Relaxed structures: Li2GaPTe

In Li2GaPTe, one P atom in 5 was replaced by Ge, Se or Sn. All runs used one cell of 25 atoms, in which the atoms and the lattice relaxed.

Li2GaPTe (P4/mmm), relaxed in LAK (VASP):
{"group": "P4/mmm", "cell": {"a": 3.635, "c": 7.888}, "sites": [["Ga", "1b", 0, 0, 0.5], ["Li", "2h", 0.5, 0.5, 0.1827], ["P", "1d", 0.5, 0.5, 0.5], ["Te", "1a", 0, 0, 0]]}

Li2GaPTe (P4/mmm), relaxed in PBE (SIESTA):
{"group": "P4/mmm", "cell": {"a": 3.642, "c": 7.832}, "sites": [["Ga", "1b", 0, 0, 0.5], ["Li", "2h", 0.5, 0.5, 0.1833], ["P", "1d", 0.5, 0.5, 0.5], ["Te", "1a", 0, 0, 0]]}

Ge substituting for P in Li2GaPTe (P4/mmm), 1 in 5, relaxed in PBEsol (VASP):
{"group": "P4/m", "cell": {"a": 8.009, "c": 7.825}, "sites": [["Ga", "1b", 0, 0, 0.5], ["Ga", "4k", 0.1959, 0.6013, 0.5], ["Ge", "1d", 0.5, 0.5, 0.5], ["Li", "2h", 0.5, 0.5, 0.1738], ["Li", "8l", 0.1009, 0.3094, 0.1854], ["P", "4k", 0.0908, 0.297, 0.5], ["Te", "1a", 0, 0, 0], ["Te", "4j", 0.1988, 0.613, 0]]}

Ge substituting for P in Li2GaPTe (P4/mmm), 1 in 5, relaxed in PBE (SIESTA):
{"group": "P4/m", "cell": {"a": 8.172, "c": 7.985}, "sites": [["Ga", "1b", 0, 0, 0.5], ["Ga", "4k", 0.1948, 0.6006, 0.5], ["Ge", "1d", 0.5, 0.5, 0.5], ["Li", "2h", 0.5, 0.5, 0.1762], ["Li", "8l", 0.1012, 0.3072, 0.1867], ["P", "4k", 0.0906, 0.2965, 0.5], ["Te", "1a", 0, 0, 0], ["Te", "4j", 0.1988, 0.6098, 0]]}

Se substituting for P in Li2GaPTe (P4/mmm), 1 in 5, relaxed in PBEsol (VASP):
{"group": "P4/m", "cell": {"a": 8.08, "c": 7.606}, "sites": [["Ga", "1b", 0, 0, 0.5], ["Ga", "4k", 0.1823, 0.6025, 0.5], ["Li", "2h", 0.5, 0.5, 0.1762], ["Li", "8l", 0.1005, 0.2989, 0.1788], ["P", "4k", 0.1093, 0.2989, 0.5], ["Se", "1d", 0.5, 0.5, 0.5], ["Te", "1a", 0, 0, 0], ["Te", "4j", 0.1996, 0.5993, 0]]}

Se substituting for P in Li2GaPTe (P4/mmm), 1 in 5, relaxed in PBE (SIESTA):
{"group": "P4/m", "cell": {"a": 8.261, "c": 7.761}, "sites": [["Ga", "1b", 0, 0, 0.5], ["Ga", "4k", 0.1811, 0.6021, 0.5], ["Li", "2h", 0.5, 0.5, 0.1773], ["Li", "8l", 0.1011, 0.2988, 0.1807], ["P", "4k", 0.1095, 0.2986, 0.5], ["Se", "1d", 0.5, 0.5, 0.5], ["Te", "1a", 0, 0, 0], ["Te", "4j", 0.1995, 0.5993, 0]]}

Sn substituting for P in Li2GaPTe (P4/mmm), 1 in 5, relaxed in PBEsol (VASP):
{"group": "P4/m", "cell": {"a": 8.096, "c": 7.873}, "sites": [["Ga", "1b", 0, 0, 0.5], ["Ga", "4k", 0.1809, 0.6025, 0.5], ["Li", "2h", 0.5, 0.5, 0.1616], ["Li", "8l", 0.1025, 0.3055, 0.1838], ["P", "4k", 0.0952, 0.2927, 0.5], ["Sn", "1d", 0.5, 0.5, 0.5], ["Te", "1a", 0, 0, 0], ["Te", "4j", 0.197, 0.6087, 0]]}

Sn substituting for P in Li2GaPTe (P4/mmm), 1 in 5, relaxed in LAK (VASP):
{"group": "P4/m", "cell": {"a": 8.32, "c": 8.166}, "sites": [["Ga", "1b", 0, 0, 0.5], ["Ga", "4k", 0.1799, 0.5927, 0.5], ["Li", "2h", 0.5, 0.5, 0.1628], ["Li", "8l", 0.0974, 0.3183, 0.1898], ["P", "4k", 0.0808, 0.2939, 0.5], ["Sn", "1d", 0.5, 0.5, 0.5], ["Te", "1a", 0, 0, 0], ["Te", "4j", 0.1967, 0.6418, 0]]}

Sn substituting for P in Li2GaPTe (P4/mmm), 1 in 5, relaxed in PBE (SIESTA):
{"group": "P4/m", "cell": {"a": 8.266, "c": 8.028}, "sites": [["Ga", "1b", 0, 0, 0.5], ["Ga", "4k", 0.1793, 0.6013, 0.5], ["Li", "2h", 0.5, 0.5, 0.1637], ["Li", "8l", 0.1033, 0.3039, 0.1853], ["P", "4k", 0.095, 0.2922, 0.5], ["Sn", "1d", 0.5, 0.5, 0.5], ["Te", "1a", 0, 0, 0], ["Te", "4j", 0.1966, 0.6066, 0]]}
